Relaxed structures: amorphous As36Sb20In13S31

A learned potential made each cell by melting and quenching, and DFT then relaxed it at 0 K.

A cell of the glass, with its volume free (As35In13S30Sb20), relaxed in r2SCAN+rVV10:
98
Lattice="13.6845 0 0 0 13.6845 0 0 0 13.6845" pbc="T T T"
Sb 2.909 8.828 0.017
S 1.14 13.25 0.111
As 12.097 8.394 0.412
As 3.93 4.328 0.541
Sb 5.594 2.232 0.577
Sb 13.544 6.128 0.619
In 9.268 10.188 0.638
In 3.482 12.442 0.57
As 8.913 6.22 0.683
As 5.349 7.961 1.016
Sb 9.54 2.348 1.418
S 7.023 11.513 1.403
S 1.946 7.137 1.542
S 11.152 12.029 1.565
S 12.677 1.98 1.842
In 0.184 11.413 1.798
S 4.111 0.751 1.963
In 1.461 1.291 1.997
S 2.873 10.485 2.035
As 5.12 5.848 2.212
As 7.202 2.939 2.557
As 7.567 5.377 2.62
S 10.242 4.218 2.855
In 6.451 9.436 2.925
S 1.978 3.527 2.986
S 9.027 8.806 2.966
Sb 13.222 4.12 3.146
As 7.131 13.059 3.081
S 13.228 9.618 3.469
S 0.767 13.114 3.738
In 1.818 8.4 3.919
In 12.237 0.646 4.117
As 4.904 12.454 4.111
S 9.723 0.926 4.275
Sb 4.305 6.919 4.639
S 0.283 6.459 4.735
As 9.784 10.067 4.695
As 7.986 11.768 5.034
Sb 5.432 2.958 5.163
In 10.092 3.292 5.315
As 5.917 10.486 5.309
S 12.826 2.808 5.415
In 13.666 11.01 5.527
Sb 2.121 5.154 5.687
S 10.348 5.846 5.712
Sb 7.966 6.499 5.778
S 2.396 10.255 5.776
As 5.123 0.366 6.014
As 2.785 1.223 6.191
S 11.968 12.74 6.229
S 7.565 3.289 6.266
As 8.477 9.064 6.573
In 9.527 13.61 6.668
S 13.065 9.04 7.097
As 3.84 3.153 7.409
S 10.398 2.151 7.694
In 1.95 8.707 7.737
As 1.45 13.6 7.821
In 12.837 1.362 7.873
S 1.616 6.198 7.912
S 4.649 8.154 7.864
Sb 11.693 6.039 8.097
Sb 5.064 11.525 8.133
As 10.132 8.248 8.159
Sb 7.351 5.615 8.449
As 7.902 13.681 8.8
In 4.047 5.741 8.927
As 11.911 9.783 8.906
As 5.57 2.307 9.023
S 13.109 3.375 9.484
As 4.565 0.096 9.559
As 7.362 11.422 9.59
As 9.631 5.19 9.664
S 11.619 13.27 9.727
As 8.602 7.487 9.933
Sb 4.452 9.381 10.034
S 2.031 9.647 10.037
As 2.186 0.381 10.143
As 12.679 7.817 10.215
As 2.294 2.901 10.276
Sb 9.789 1.067 10.454
As 4.56 2.761 11.235
As 3.487 6.67 11.536
Sb 6.219 12.944 11.528
Sb 0.982 5.668 11.645
Sb 12.461 11.637 11.594
Sb 12.55 2.523 11.698
As 10.164 10.27 11.719
As 10.954 7.939 11.957
As 5.152 5.008 12.206
S 4.584 11.301 12.375
S 11.464 4.58 12.538
As 1.395 3.177 12.567
S 9.29 13.446 12.599
Sb 8.992 4.081 12.779
Sb 7.397 7.957 13.02
S 0.032 9.8 13.44
As 11.42 13.384 13.459

A cell of the glass, with its volume free (As37In13S32Sb20), relaxed in r2SCAN+rVV10:
102
Lattice="13.8642 0 0 0 13.8642 0 0 0 13.8642" pbc="T T T"
As 3.14 12.189 0.024
As 1.124 6.031 0.146
As 13.179 11.946 0.072
As 4.777 0.162 0.494
S 2.634 2.826 0.815
As 8.607 13.688 0.798
As 1.196 13.359 0.954
As 12.736 2.872 1.065
S 4.35 8.693 1.139
As 6.459 3.085 1.53
As 8.832 2.314 1.572
As 6.469 12.593 1.604
In 10.46 4.948 2.041
S 12.013 8.911 1.969
S 12.087 1.08 2.275
Sb 1.009 4.079 2.291
As 6.693 5.406 2.455
As 10.06 12.61 2.53
Sb 3.711 10.797 2.594
In 3.135 0.864 2.734
As 8.602 10.541 2.938
As 13.025 10.71 2.984
Sb 9.968 8.193 3.063
Sb 1.343 9.077 3.147
As 4.299 5.346 3.165
As 5.696 1.945 3.56
Sb 5.884 9.256 3.706
As 6.559 13.499 3.93
S 12.411 5.326 3.957
S 1.489 2.249 4.125
S 3.626 12.887 4.409
In 13.144 1.105 4.525
As 7.98 4.882 4.473
As 3.923 7.48 4.461
As 8.966 13.518 4.578
In 1.113 6.157 4.783
S 0.187 12.674 5.035
As 8.663 11.139 5.338
As 4.391 4.355 5.437
S 10.698 8.258 5.435
As 6.517 3.199 5.548
As 7.331 6.999 5.654
Sb 12.609 10.674 5.654
As 0.923 9.025 5.812
As 6.088 10.96 5.805
Sb 11.08 5.809 5.999
S 12.306 2.444 6.436
As 5.051 6.478 6.468
S 2.679 10.263 6.499
In 2.307 12.894 6.61
In 0.81 3.949 6.783
S 3.305 1.613 6.938
Sb 5.46 0.361 7.275
S 12.986 6.17 7.478
S 5.792 9.386 7.471
As 8.477 6.857 7.846
S 11.39 12.836 8.004
In 12.816 1.127 8.528
S 4.188 12.592 8.509
Sb 9.015 13.345 8.471
As 2.864 6.526 8.619
Sb 7.996 9.458 8.603
S 0.793 13.26 8.663
In 2.78 9.231 8.826
Sb 6.66 5.228 8.905
S 0.211 9.718 8.989
S 6.171 1.71 9.195
S 0.752 3.015 9.204
In 2.502 1.149 9.267
Sb 9.024 2.249 9.401
In 12.873 7.559 9.63
S 10.784 9.031 9.581
In 12.148 11.203 9.977
As 4.719 6.524 10.268
S 1.376 6.67 10.4
S 11.351 1.944 10.455
S 8.453 5.263 10.707
S 7.279 8.496 10.817
As 9.377 12.226 10.825
S 3.909 10.008 10.919
As 6.953 11.942 10.851
Sb 2.078 11.594 11.435
In 5.761 0.396 11.46
S 11.656 6.12 11.459
S 3.308 1.012 11.561
Sb 1.254 4.539 11.738
In 9.718 7.959 11.719
As 13.111 13.004 11.726
Sb 4.197 4.339 11.754
As 8.207 1.687 11.866
Sb 10.563 0.252 12.327
S 13.096 8.919 12.363
As 7.649 5.012 12.818
Sb 7.112 10.081 12.793
Sb 3.105 7.812 13.144
As 9.441 3.32 13.213
S 9.519 10.1 13.189
Sb 0.826 1.676 13.282
As 0.851 10.039 13.441
S 4.541 5.858 13.638
S 8.547 6.858 13.713
Sb 12.507 6.881 13.691

A cell of the glass, with its volume free (As35In13S30Sb20), relaxed in r2SCAN+rVV10:
98
Lattice="13.524 0 0 0 13.524 0 0 0 13.524" pbc="T T T"
Sb 8.395 7.239 0.009
As 7.485 12.823 0.172
As 13.416 3.569 0.263
As 10.955 3.666 0.348
Sb 8.062 1.917 0.467
As 2.388 0.325 0.584
Sb 6.561 9.47 0.639
As 0.378 12.377 0.57
As 0.991 10.014 0.735
As 4.207 12.145 0.987
Sb 10.783 8.409 1.2
S 10.189 10.806 1.159
S 5.772 2.144 1.453
S 0.525 6.783 1.757
S 4.777 8.26 1.865
As 13.186 2.002 2.136
S 6.595 5.462 2.137
Sb 2.99 4.214 2.212
In 11.794 12.7 2.246
As 10.891 5.136 2.341
As 9.457 0.66 2.513
As 7.797 12.339 2.585
As 2.042 1.7 2.717
Sb 5.472 0.148 2.831
Sb 3.347 10.319 2.875
Sb 8.388 4.083 3.087
In 13.076 8.426 3.343
S 8.459 8.693 3.37
As 0.974 5.422 3.511
As 12.544 3.834 3.706
In 6.434 7.367 3.762
S 12.019 10.684 3.862
S 1.995 12.476 3.897
S 10.002 1.823 4.324
S 5.12 10.687 4.536
As 4.337 3.877 4.552
S 11.639 7.3 5.126
S 1.483 8.816 5.143
S 8.38 5.351 5.2
In 9.882 9.18 5.36
In 0.389 11.202 5.533
Sb 3.683 13.313 5.489
S 12.591 13.45 5.552
As 2.642 2.373 5.654
S 9.093 11.641 5.687
As 3.424 5.808 5.884
Sb 8.031 1.491 6.033
S 5.214 7.313 5.982
In 3.825 9.572 6.467
As 7.367 4.059 6.802
S 0.693 5.112 6.847
In 13.434 7.584 6.983
Sb 12.334 3.575 7.143
S 2.395 11.792 7.192
Sb 0.433 1.108 7.255
S 12.365 10.133 7.357
In 10.795 12.577 7.389
S 8.694 8.514 7.495
As 4.247 2.588 7.577
S 9.792 1.401 7.704
In 7.607 10.946 7.673
S 6.49 13.521 7.893
As 4.259 4.994 8.12
Sb 9.413 5.016 8.307
S 5.305 10.231 8.434
S 1.93 8.681 8.452
S 12.749 13.279 8.994
S 11.948 6.948 9.103
As 2.908 1.482 9.346
In 0.42 10.821 9.29
S 9.37 11.601 9.343
In 4.188 12.524 9.254
As 2.203 4.996 9.53
In 10.281 9.053 9.478
As 7.416 6.277 9.727
As 12.463 3.259 9.926
As 6.016 3.014 9.991
Sb 7.419 0.622 10.099
Sb 9.84 3.216 10.511
As 4.922 7.378 10.619
Sb 2.269 7.476 10.586
S 2.185 11.836 10.811
Sb 12.862 5.689 11.034
As 8.258 8.205 11.048
As 11.987 10.333 11.094
S 5.738 12.809 11.248
As 4.175 2.192 11.375
As 7.046 4.63 11.572
As 5.632 9.507 11.643
Sb 0.584 1.94 11.697
As 3.032 4.376 11.784
As 12.919 13.015 11.848
As 10.398 5.306 12.126
Sb 9.56 11.501 12.38
As 4.975 5.78 12.484
In 3.119 10.142 12.494
S 10.861 0.107 12.565
Sb 12.873 8.539 12.716

A cell of the glass, with its volume free (As37In13S32Sb20), relaxed in r2SCAN+rVV10:
102
Lattice="13.7624 0 0 0 13.7624 0 0 0 13.7624" pbc="T T T"
S 2.155 4.98 0.035
In 4.654 6.151 0.1
Sb 0.1 6.498 0.237
S 8.475 10.971 0.403
In 12.129 3.268 0.6
Sb 6.747 12.782 0.92
S 11.11 13.083 0.91
As 9.799 2.227 1.339
Sb 3.185 2.617 1.35
S 6.714 7.604 1.251
S 2.173 11.476 1.272
Sb 8.743 4.647 1.761
S 1.248 8.039 1.76
S 12.568 5.442 1.975
As 4.959 8.747 2.239
Sb 13.207 12.91 2.333
As 6.425 3.456 2.359
S 4.323 0.523 2.471
As 13.358 2.002 2.623
S 4.765 5.025 2.647
S 12.384 10.446 2.71
Sb 9.861 11.975 2.829
S 7.962 13.712 2.851
Sb 10.505 7.549 3.164
As 5.922 10.76 3.309
In 3.404 11.781 3.506
Sb 1.446 3.45 3.71
Sb 10.943 2.192 3.787
Sb 1.065 7.08 4.018
As 9.627 5.266 4.241
S 8.517 8.681 4.208
S 11.411 13.483 4.175
Sb 4.749 7.051 4.344
As 1.826 9.57 4.569
As 4.903 0.677 4.684
Sb 6.977 2.456 4.829
As 1.341 13.153 4.805
Sb 12.896 10.325 5.104
As 2.563 1.491 5.205
As 12.286 7.715 5.196
In 7.366 6.343 5.253
As 5.759 9.692 5.564
S 10.523 11.177 5.941
S 6.064 4.113 6.36
S 13.238 4.616 6.373
Sb 9.621 9.02 6.546
As 4.07 11.215 6.458
As 7.93 12.631 6.61
S 12.594 1.256 6.689
In 10.672 4.968 6.904
S 2.342 6.827 6.885
As 1.172 12.279 7.109
Sb 2.201 9.441 7.187
As 7.354 10.34 7.311
As 5.999 0.263 7.446
As 2.649 2.167 7.548
S 8.564 6.348 7.599
S 9.702 2.842 7.841
S 5.478 7.488 7.876
Sb 0.017 2.877 8.093
In 0.034 6.666 8.078
Sb 12.505 13.008 8.133
As 4.615 12.382 8.594
In 7.615 4.097 8.68
As 2.452 13.704 8.672
As 9.062 13.096 8.808
Sb 12.912 9.404 8.892
In 3.63 6.162 9.074
S 11.632 5.725 9.246
S 10.413 9.259 9.197
As 7.328 1.055 9.415
Sb 5.715 9.276 9.535
S 1.413 5.119 9.713
In 10.943 3.459 10.216
As 5.253 4.319 10.215
In 9.602 7.038 10.254
As 13.263 0.617 10.444
S 3.356 8.394 10.402
As 7.926 11.562 10.409
As 3.934 2.304 10.81
S 7.029 7.646 10.927
S 11.11 1.079 10.987
S 8.884 4.637 11.011
As 6.355 13.346 11.144
As 11.694 11.245 11.182
As 13.588 8.304 11.317
As 1.761 11.679 11.335
In 1.625 3.49 11.735
S 12.888 3.98 12.113
As 13.428 12.653 12.21
In 9.665 12.562 12.304
As 6.202 4.407 12.507
S 10.046 8 12.631
As 3.537 8.639 12.655
S 5.027 10.303 12.688
As 11.857 9.391 12.808
As 1.21 9.794 12.808
As 7.796 0.715 12.856
As 5.196 2.253 12.914
In 7.402 9.003 13.024
Sb 3.189 12.908 13.368
S 1.634 1.2 13.728

A cell of the glass, with its volume free (As35In13S30Sb20), relaxed in r2SCAN+rVV10:
98
Lattice="13.7213 0 0 0 13.7213 0 0 0 13.7213" pbc="T T T"
Sb 4.076 5.733 0.034
S 10.468 0.343 0.326
As 12.366 6.822 0.546
Sb 11.2 11.685 0.64
Sb 7.962 0.026 0.71
S 1.001 0.622 0.655
S 12.547 9.045 0.988
S 4.762 13.575 0.95
S 10.267 6.317 1.241
S 5.754 9.381 1.157
S 2.267 11.167 1.173
S 2.666 7.346 1.483
S 5.888 5.802 1.66
Sb 8.125 9.096 1.712
Sb 11.171 4.108 2.021
S 3.002 3.636 2.098
In 4.613 11.418 2.243
S 8.861 3.376 2.298
Sb 1.713 5.57 3.06
In 4.848 7.785 3.134
Sb 8.869 11.458 3.115
S 6.166 1.812 3.207
S 13.265 11.91 3.219
In 12.877 9.456 3.486
In 5.076 4.106 3.806
S 6.592 12.174 3.79
As 2.333 0.355 3.856
As 12.766 1.6 4.042
S 10.515 9.013 4.136
S 11.715 5.166 4.178
S 3.776 9.952 4.23
Sb 8.27 2.312 4.483
In 9.613 6.616 4.476
S 3.513 6.046 4.625
As 1.282 2.442 4.784
As 7.526 4.938 4.802
S 0.547 7.887 4.79
As 7.002 8.104 4.792
In 4.641 0.865 5.133
As 12.76 13.057 5.113
In 5.945 10.477 5.609
Sb 11.172 2.757 5.841
As 1.445 12.946 5.865
S 4.607 3.106 6.144
Sb 1.538 9.755 6.078
As 6.232 6.371 6.349
In 10.626 9.427 6.71
S 8.882 11.299 6.7
S 4.893 12.554 6.768
In 10.2 0.079 6.904
S 12.86 10.495 6.911
As 1.663 1.348 7.007
S 9.99 6.996 7.038
S 7.853 1.187 7.308
As 13.16 3.7 7.375
As 1.72 6.221 7.85
As 2.841 8.439 8.077
As 13.206 1.385 8.15
Sb 7.833 7.121 8.304
As 13.193 6.92 8.553
Sb 6.355 13.505 8.652
Sb 5.867 9.664 8.835
Sb 8.682 4.411 9.073
As 11.966 4.851 9.174
Sb 8.253 11.321 9.16
S 1.183 12.155 9.296
S 10.716 13.084 9.316
S 11.136 9.299 9.397
In 12.546 11.378 9.442
As 6.338 3.143 9.61
In 3.449 1.727 9.697
As 2.65 4.902 9.757
As 4.748 6.235 10.001
As 4.439 11.653 10.062
Sb 2.214 10.095 10.232
Sb 0.396 1.661 10.677
As 7.636 1.384 10.837
As 9.934 2.337 10.799
As 0.015 7.644 10.857
Sb 9.642 8.451 11.141
As 13.016 4.025 11.272
As 6.253 8.847 11.434
As 5.966 4.66 11.526
As 8.339 5.484 11.546
In 11.674 0.414 11.585
As 1.205 5.594 11.645
As 4.069 7.783 11.787
As 11.655 6.794 11.917
S 12.538 11.773 12.169
As 7.73 12.101 12.227
As 5.435 11.031 12.266
S 3.743 2.194 12.448
As 9.296 3.53 12.835
As 7.175 2.27 13.114
As 9.137 10.318 13.186
In 1.39 9.18 13.302
Sb 2.801 12.995 13.298
Sb 1.743 2.789 13.59

A cell of the glass, with its volume free (As37In13S32Sb20), relaxed in r2SCAN+rVV10:
102
Lattice="13.8807 0 0 0 13.8807 0 0 0 13.8807" pbc="T T T"
As 11.707 3.576 0.116
As 13.068 8.041 0.205
As 5.733 7.054 0.258
In 2.842 11.25 0.384
Sb 3.078 7.715 0.514
S 0.265 11.633 0.456
In 5.661 0.195 0.765
Sb 7.662 3.938 0.922
S 5.522 11.451 0.884
S 8.176 0.045 1.017
S 3.046 13.768 1.005
As 10.795 7.368 1.136
In 0.5 0.142 1.292
As 0.31 6.226 1.55
Sb 3.758 4.029 1.904
S 5.759 2.512 2.046
As 7.223 6.361 2.148
As 11.431 11.242 2.066
S 2.701 9.437 2.161
S 9.523 10.186 2.447
S 9.326 2.965 2.589
As 12.053 6.184 2.856
S 2.403 2.464 3.244
S 12.724 2.827 3.25
As 13.359 10.037 3.351
Sb 8.077 13.308 3.491
As 6.329 9.164 3.625
As 11.047 13.241 3.555
As 13.257 0.635 3.653
S 5.431 13.212 3.763
As 5.745 5.486 3.912
S 1.955 12.826 4.123
As 4.523 7.598 4.233
As 8.033 2.098 4.273
As 12.434 8.037 4.45
Sb 4.63 11 4.645
In 10.87 4.119 4.663
In 10.059 9.218 4.708
S 1.72 5.939 4.793
S 9.332 6.123 4.808
In 0.591 3.74 4.865
In 3.527 0.863 4.988
As 11.015 11.807 5.562
S 9.856 2.019 5.685
As 7.512 5.17 5.676
As 7.607 9.013 5.746
As 13.215 10.745 5.764
As 1.163 12.363 6.13
S 5.317 2.225 6.196
S 12.622 4.67 6.435
As 7.619 13.082 6.422
S 1.453 1.961 6.532
S 1.801 8.905 6.521
As 13.593 0.463 6.614
As 4.559 7.63 6.717
Sb 3.376 5.153 6.756
In 0.122 6.942 6.754
As 6.941 7.077 7.123
Sb 6.264 10.912 7.084
S 3.981 13.26 7.423
As 5.843 0.728 7.772
Sb 9.891 12.894 7.809
In 11.009 2 8.265
S 1.652 5.645 8.424
S 12.278 7.925 8.36
Sb 1.94 10.167 8.593
S 5.214 4.878 8.774
Sb 12.904 10.2 8.836
S 13.783 13.808 8.83
In 0.08 3.33 8.97
In 2.363 0.162 9.2
As 8.741 4.637 9.202
Sb 9.092 10.509 9.25
As 8.244 2.251 9.366
S 7.293 12.081 9.924
Sb 5.331 2.635 10.091
As 11.114 4.744 10.063
S 2.68 2.456 10.185
Sb 6.81 8.043 10.379
Sb 4.32 6.488 10.488
As 1.584 8.569 10.851
As 7.917 5.766 11.222
S 2.486 12.612 11.249
S 13.578 9.892 11.285
S 11.587 13.007 11.3
Sb 11.45 2.521 11.56
As 10.751 6.574 11.623
Sb 10.412 10.973 11.884
Sb 8.627 1.873 11.962
In 0.065 12.56 11.993
As 13.2 6.615 12.073
S 5.355 0.661 12.173
Sb 8.127 12.768 12.199
Sb 5.651 4.607 12.303
As 3.401 9.386 12.304
In 2.836 1.139 12.55
As 5.986 11.051 12.62
S 0.274 1.178 12.897
Sb 7.456 8.859 13.067
S 3.08 3.586 13.493
As 13.825 4.661 13.48
As 10.143 5.403 13.695
